Relaxed structures from a DFT study of gaseous SrCl2; name: strontium dichloride

They can include metastable forms and fragments. An ion may have rearranged or come apart. Learned potentials proposed many of the starting structures.

The neutral form of SrCl2 (2 Cl and 1 Sr atoms, singlet), relaxed in ωB97X-D3(BJ):
3
pbc="F F F"
Sr 0.181 0.377 0.168
Cl -2.238 0.303 1.117
Cl 2.058 -0.681 -1.286

The cation of SrCl2 (2 Cl and 1 Sr atoms, charge +1, doublet), relaxed in ωB97X-D3(BJ):
3
pbc="F F F"
Sr 0.678 1.216 0.607
Cl -1.456 -0.286 0.303
Cl 0.779 -0.93 -0.911

The anion of SrCl2 (2 Cl and 1 Sr atoms, charge -1, doublet), relaxed in ωB97X-D3(BJ):
3
pbc="F F F"
Sr 0.337 0.767 0.29
Cl -2.16 0.076 0.954
Cl 1.822 -0.843 -1.244
